Relaxed crystal structures

Ti3Nb2Sb (Amm2), relaxed in r2SCAN:
{"group": "Amm2", "cell": {"a": 5.586, "b": 4.81, "c": 8.167}, "sites": [["Ti", "2a", 0, 0, 0], ["Ti", "4c", 0.2472, 0, 0.3572], ["Nb", "2b", 0.5, 0, 0.037], ["Nb", "2b", 0.5, 0, 0.7209], ["Sb", "2a", 0, 0, 0.6704]]}

Ti3Nb2Sb (P-3m1), relaxed in r2SCAN:
{"group": "P-3m1", "cell": {"a": 4.663, "c": 5.668}, "sites": [["Sb", "1a", 0, 0, 0], ["Ti", "1b", 0, 0, 0.5], ["Ti", "2d", "1/3", "2/3", 0.1937], ["Nb", "2d", "1/3", "2/3", 0.6763]]}

Ti3Nb2Sb (Pmm2), relaxed in r2SCAN:
{"group": "Pmm2", "cell": {"a": 5.265, "b": 5.251, "c": 15.66}, "sites": [["Nb", "1a", 0, 0, 0], ["Nb", "2h", 0.5, 0.2478, 0.0029], ["Nb", "1b", 0, 0.5, 0.0859], ["Nb", "1d", 0.5, 0.5, 0.1704], ["Nb", "2e", 0.2515, 0, 0.1695], ["Nb", "1b", 0, 0.5, 0.2526], ["Sb", "1a", 0, 0, 0.3396], ["Ti", "2h", 0.5, 0.2512, 0.3302], ["Ti", "1b", 0, 0.5, 0.4204], ["Sb", "1d", 0.5, 0.5, 0.4994], ["Ti", "2e", 0.25, 0, 0.5048], ["Ti", "1b", 0, 0.5, 0.5865], ["Sb", "1a", 0, 0, 0.6719], ["Ti", "2h", 0.5, 0.2504, 0.6666], ["Ti", "1b", 0, 0.5, 0.7502], ["Sb", "1d", 0.5, 0.5, 0.8328], ["Ti", "2e", 0.2486, 0, 0.8412], ["Ti", "1b", 0, 0.5, 0.9173]]}

Nb (Pm-3n), relaxed in r2SCAN:
{"group": "Pm-3n", "cell": {"a": 5.29}, "sites": [["Nb", "2a", 0, 0, 0], ["Nb", "6c", 0.25, 0, 0.5]]}

Ti3Nb2Sb (P-3c1), relaxed in r2SCAN:
{"group": "P-3c1", "cell": {"a": 7.504, "c": 8.847}, "sites": [["Nb", "2b", 0, 0, 0], ["Sb", "4d", "1/3", "2/3", 0.668], ["Nb", "6f", 0.2468, 0, 0.25], ["Ti", "12g", 0.9256, 0.3281, 0.5806]]}

Ti3Nb2Sb (C2/m), relaxed in r2SCAN:
{"group": "C2/m", "cell": {"a": 10.043, "b": 4.567, "c": 5.676, "beta": 124.64}, "sites": [["Sb", "2a", 0, 0, 0], ["Ti", "2c", 0, 0, 0.5], ["Ti", "4i", 0.672, 0, 0.3564], ["Nb", "4i", 0.3372, 0, 0.1571]]}

Ti3Nb2Sb (P-1), relaxed in r2SCAN:
{"group": "P-1", "cell": {"a": 7.476, "b": 7.47, "c": 8.879, "alpha": 89.82, "beta": 90.12, "gamma": 119.76}, "sites": [["Ti", "1a", 0, 0, 0], ["Ti", "1b", 0, 0, 0.5], ["Sb", "2i", 0.3379, 0.6695, 0.6708], ["Sb", "2i", 0.3349, 0.6652, 0.1661], ["Nb", "2i", 0.2454, -0.0017, 0.2498], ["Nb", "2i", -0.0001, 0.2454, 0.2489], ["Nb", "2i", 0.7545, 0.754, 0.2502], ["Nb", "2i", 0.9244, 0.3277, 0.5819], ["Ti", "2i", 0.6764, 0.5995, 0.5787], ["Ti", "2i", 0.4024, 0.0781, 0.5809], ["Ti", "2i", 0.3241, 0.9269, 0.9217], ["Ti", "2i", 0.6031, 0.6754, 0.9223], ["Ti", "2i", 0.0733, 0.3995, 0.9189]]}

Ti3Nb2Sb (C222), relaxed in r2SCAN:
{"group": "C222", "cell": {"a": 22.426, "b": 7.275, "c": 5.266}, "sites": [["Nb", "4k", 0.25, 0.25, 0.7538], ["Sb", "8l", 0.9174, 0.2488, 0.7453], ["Nb", "4e", 0.3317, 0, 0], ["Ti", "4f", 0.3309, 0, 0.5], ["Ti", "2a", 0, 0, 0], ["Ti", "2d", 0, 0, 0.5], ["Nb", "8l", 0.7919, 0.8754, 0.2535], ["Ti", "8l", 0.8736, 0.1338, 0.2471], ["Ti", "8l", 0.9594, 0.3716, 0.2435]]}

Ti3Nb2Sb (P3c1), relaxed in r2SCAN:
{"group": "P3c1", "cell": {"a": 7.382, "c": 9.09}, "sites": [["Nb", "2a", 0, 0, 0], ["Sb", "2b", "1/3", "2/3", 0.682], ["Sb", "2c", "2/3", "1/3", 0.3355], ["Ti", "6d", 0.2412, 0.0064, 0.254], ["Nb", "6d", 0.9206, 0.3274, 0.5843], ["Ti", "6d", 0.0777, 0.6689, 0.4296]]}

Ti3Nb2Sb (P-3), relaxed in r2SCAN:
{"group": "P-3", "cell": {"a": 7.4, "c": 9.104}, "sites": [["Sb", "1a", 0, 0, 0], ["Sb", "1b", 0, 0, 0.5], ["Sb", "2d", "1/3", "2/3", 0.6638], ["Nb", "2d", "1/3", "2/3", 0.1684], ["Ti", "6g", 0.2509, -0.0065, 0.2487], ["Ti", "6g", 0.9063, 0.3431, 0.5949], ["Nb", "6g", 0.3393, 0.9228, 0.915]]}

Ti3Nb2Sb (Ama2), relaxed in r2SCAN:
{"group": "Ama2", "cell": {"a": 15.585, "b": 7.45, "c": 7.45}, "sites": [["Nb", "4b", 0.25, 0.2535, 0.25], ["Nb", "4b", 0.25, 0.3814, 0.8777], ["Ti", "4b", 0.25, 0.6228, 0.1193], ["Nb", "8c", 0.1679, 0.0017, -0.003], ["Sb", "8c", 0.0807, 0.2498, 0.7453], ["Ti", "8c", 0.0906, 0.1249, 0.3709], ["Ti", "8c", 0.0908, 0.3746, 0.1213], ["Ti", "4a", 0, 0, -0.0041]]}

Ti3Nb2Sb (P321), relaxed in r2SCAN:
{"group": "P321", "cell": {"a": 7.362, "c": 9.115}, "sites": [["Sb", "2c", 0, 0, 0.2482], ["Sb", "2d", "1/3", "2/3", 0.4225], ["Nb", "2d", "1/3", "2/3", 0.9183], ["Ti", "3e", 0.2561, 0, 0], ["Ti", "3f", 0.7611, 0, 0.5], ["Ti", "6g", 0.9106, 0.3304, 0.3261], ["Nb", "6g", 0.0813, 0.6632, 0.1664]]}

TiNb (P-3c1), relaxed in r2SCAN:
{"group": "P-3c1", "cell": {"a": 7.421, "c": 8.936}, "sites": [["Nb", "2b", 0, 0, 0], ["Nb", "4d", "1/3", "2/3", 0.6587], ["Nb", "6f", 0.2521, 0, 0.25], ["Ti", "12g", 0.9195, 0.332, 0.5833]]}
